Relaxed crystal structures

CsAuI2Cl (I4/mmm), relaxed in r2SCAN+rVV10:
{"group": "I4/mmm", "cell": {"a": 8.15, "c": 11.101}, "sites": [["Cs", "4d", 0, 0.5, 0.25], ["Au", "2a", 0, 0, 0], ["Au", "2b", 0, 0, 0.5], ["I", "8h", 0.2323, 0.2323, 0], ["Cl", "4e", 0, 0, 0.291]]}

Rb4AuI3 (Cmmm), relaxed in r2SCAN+rVV10:
{"group": "Cmmm", "cell": {"a": 10.187, "b": 14.405, "c": 5.093}, "sites": [["Rb", "4g", 0.2595, 0, 0], ["Rb", "4j", 0, 0.2551, 0.5], ["Au", "2c", 0.5, 0, 0.5], ["I", "2d", 0, 0, 0.5], ["I", "4e", 0.25, 0.25, 0]]}

Rb4AuI3 (Cmmm), relaxed in r2SCANh:
{"group": "Cmmm", "cell": {"a": 10.33, "b": 14.606, "c": 5.165}, "sites": [["Rb", "4g", 0.2581, 0, 0], ["Rb", "4j", 0, 0.2544, 0.5], ["Au", "2c", 0.5, 0, 0.5], ["I", "2d", 0, 0, 0.5], ["I", "4e", 0.25, 0.25, 0]]}

K2AuI (P21/m), relaxed in r2SCAN+rVV10:
{"group": "P2_1/m", "cell": {"a": 6.698, "b": 4.884, "c": 9.128, "beta": 102.71}, "sites": [["K", "2e", 0.1708, 0.25, 0.1414], ["K", "2e", 0.3019, 0.25, 0.6885], ["Au", "2e", 0.6206, 0.25, 0.0355], ["I", "2e", 0.7761, 0.25, 0.5946]]}

K2AuI (I41/amd), relaxed in r2SCAN+rVV10:
{"group": "I4_1/amd", "origin": 1, "cell": {"a": 6.825, "c": 13.579}, "sites": [["Au", "4a", 0, 0, 0], ["I", "4b", 0, 0, 0.5], ["K", "8e", 0, 0, 0.2427]]}

AuAsI (P-1), relaxed in r2SCAN+rVV10:
{"group": "P-1", "cell": {"a": 4.164, "b": 4.653, "c": 9.703, "alpha": 81.25, "beta": 80.75, "gamma": 79.82}, "sites": [["Au", "2i", 0.1085, 0.3259, 0.316], ["As", "2i", 0.2664, 0.6652, 0.4572], ["I", "2i", 0.3025, 0.8102, 0.851]]}

AuAsI (Cmcm), relaxed in r2SCAN+rVV10:
{"group": "Cmcm", "cell": {"a": 4.019, "b": 22.332, "c": 3.889}, "sites": [["Au", "4c", 0, 0.0978, 0.25], ["As", "4c", 0, 0.5356, 0.25], ["I", "4c", 0, 0.814, 0.25]]}

LaAuI (P-3m1), relaxed in r2SCAN+rVV10:
{"group": "P-3m1", "cell": {"a": 4.772, "c": 10.457}, "sites": [["La", "2c", 0, 0, 0.1595], ["Au", "2d", "1/3", "2/3", 0.0014], ["I", "2d", "1/3", "2/3", 0.6551]]}

AuInI4 (C2/c), relaxed in r2SCAN+rVV10:
{"group": "C2/c", "cell": {"a": 9.164, "b": 12.206, "c": 8.781, "beta": 95.54}, "sites": [["Au", "4c", 0.25, 0.25, 0], ["In", "4e", 0, 0.1115, 0.25], ["I", "8f", 0.0309, 0.2593, 0.4983], ["I", "8f", 0.2482, 0.4981, 0.2531]]}
